Relaxed structures: In0.1875Ga0.8125As/In0.125Al0.6875Ga0.1875As on Al0.875Ga0.125As(001)

Each layer is strained to the substrate's lattice, and an alloy is one quasirandom cell.

Bulk In0.1875Ga0.8125As, strained in its (001) plane (In0.1875Ga0.8125As), relaxed in r2SCAN+rVV10:
{"group": "Pmm2", "cell": {"a": 8.01, "b": 8.01, "c": 11.598}, "sites": [["As", "2e", 0.2518, 0, 0.1849], ["As", "2e", 0.2626, 0, 0.6929], ["As", "2f", 0.2609, 0.5, 0.6947], ["As", "2f", 0.263, 0.5, 0.1925], ["As", "2g", 0, 0.2391, 0.9303], ["As", "2g", 0, 0.2499, 0.4221], ["As", "2h", 0.5, 0.2483, 0.4399], ["As", "2h", 0.5, 0.2503, 0.9419], ["Ga", "1a", 0, 0, 0.0613], ["Ga", "1c", 0.5, 0, 0.0626], ["Ga", "1c", 0.5, 0, 0.5633], ["Ga", "1d", 0.5, 0.5, 0.0633], ["Ga", "1d", 0.5, 0.5, 0.5636], ["Ga", "4i", 0.2563, 0.2484, 0.8149], ["Ga", "4i", 0.2567, 0.2478, 0.3101], ["In", "1a", 0, 0, 0.5623], ["In", "1b", 0, 0.5, 0.0625], ["In", "1b", 0, 0.5, 0.5622]]}

Bulk In0.125Al0.6875Ga0.1875As, strained in its (001) plane (11 Al, 16 As, 3 Ga and 2 In atoms), relaxed in r2SCAN+rVV10:
32
Lattice="8.0101 0 0 0 8.0101 0 0 0 11.5261" pbc="T T T"
In 4.027 4.018 0.696
Al 7.992 4.022 0.697
Al 4.02 7.994 0.696
Al 7.993 7.995 0.697
As 2.004 7.914 2.075
As 6.005 0 2.161
As 6.108 4.002 2.249
As 1.909 4.097 2.16
In 1.989 1.981 3.628
Al 6.021 1.986 3.629
Ga 1.991 6.023 3.627
Al 6.021 6.022 3.622
As 4.007 6.011 5.045
As 4.098 1.999 5.13
As 8.007 6.022 5.064
As 7.913 1.996 5.153
Ga 4.016 4.023 6.508
Al 7.998 4.027 6.505
Al 4.016 7.993 6.509
Al 7.999 7.995 6.506
As 1.991 0.005 7.902
As 1.999 4.003 7.925
As 6.012 4.016 7.945
As 6.019 7.999 7.921
Al 1.987 1.99 9.346
Al 6.024 1.988 9.343
Ga 1.986 6.021 9.336
Al 6.022 6.021 9.335
As 4.007 1.905 10.72
As 4.017 6.103 10.698
As 0 2.005 10.806
As 7.994 6.008 10.781

A superlattice of the two layers (16 Al, 48 As, 24 Ga and 8 In atoms), relaxed in r2SCAN:
96
Lattice="8.0101 0 0 0 8.0101 0 0 0 34.6864" pbc="T T T"
Ga 4.018 4.025 0.71
Ga 4.022 7.989 0.721
Ga 7.995 4.033 0.763
In 7.997 7.986 0.816
As 2.032 4.013 2.148
As 5.976 4.034 2.181
As 2.134 8.009 2.245
As 5.877 7.992 2.281
Ga 2.064 2.026 3.603
Ga 5.946 2.028 3.61
Ga 2.065 5.99 3.614
Ga 5.946 5.991 3.654
As 0.002 2.007 4.904
As 0.01 6.009 4.922
As 4.003 2.02 5.121
As 3.996 5.995 5.139
In 0.003 0.007 6.543
In 0.003 4.003 6.545
Ga 4.002 0.006 6.557
Ga 4.002 4.004 6.551
As 2.094 0.004 8.083
As 5.916 0.003 8.079
As 2.11 4.005 8.057
As 5.9 4.006 8.053
Ga 2.061 2.021 9.473
Ga 5.948 2.021 9.473
Ga 2.061 5.992 9.473
Ga 5.949 5.993 9.473
As 0.002 2.105 10.783
As 0.001 5.908 10.788
As 4.002 2.004 10.966
As 4.004 6.009 10.97
In 0.006 0.005 12.278
Ga 0.003 4.003 12.315
Ga 4.003 0.004 12.384
Ga 4.003 4.003 12.382
As 2.057 0.003 13.84
As 5.956 0.011 13.822
As 1.986 4.003 13.785
As 6.024 3.996 13.77
Ga 1.993 2.007 15.229
Ga 6.016 2.006 15.221
Ga 1.994 6.003 15.219
Ga 6.017 6.004 15.178
As 4.008 1.929 16.611
As 7.987 6.006 16.636
As 4.028 6.076 16.571
As 8.007 2.004 16.677
In 4.034 4.02 18.123
Al 7.986 4.025 18.082
Al 4.028 7.988 18.073
Al 7.988 7.99 18.08
As 2.005 7.907 19.448
As 6.005 8.009 19.548
As 1.897 4.1 19.551
As 6.12 4.002 19.653
In 1.986 1.974 21.004
Al 6.025 1.982 21.018
Ga 1.986 6.026 21.014
Al 6.023 6.025 21.013
As 4.006 6.012 22.428
As 4.095 1.996 22.507
As 7.916 1.993 22.538
As 8.007 6.023 22.454
Ga 4.014 4.02 23.886
Al 7.998 4.024 23.888
Al 4.016 7.993 23.889
Al 7.999 7.995 23.889
As 1.99 0.004 25.279
As 1.999 4.001 25.305
As 6.011 4.013 25.324
As 6.02 7.998 25.297
Al 1.985 1.985 26.723
Al 6.025 1.983 26.718
Ga 1.985 6.022 26.712
Al 6.022 6.021 26.71
As 4.006 1.891 28.087
As 4.017 6.111 28.067
As 8.009 2.001 28.181
As 7.992 6.008 28.157
In 4.026 4.014 29.566
Al 7.991 4.02 29.594
Al 4.021 7.993 29.604
Al 7.994 7.994 29.599
As 1.92 4.092 31.037
As 2 7.915 30.981
As 6.011 0 31.067
As 6.092 4 31.125
In 1.996 1.991 32.524
Al 6.013 1.998 32.52
Ga 1.999 6.008 32.513
Al 6.014 6.009 32.508
As 8.008 5.942 33.92
As 4.009 6.01 33.938
As 4.101 1.997 34.03
As 7.908 2.076 34.02
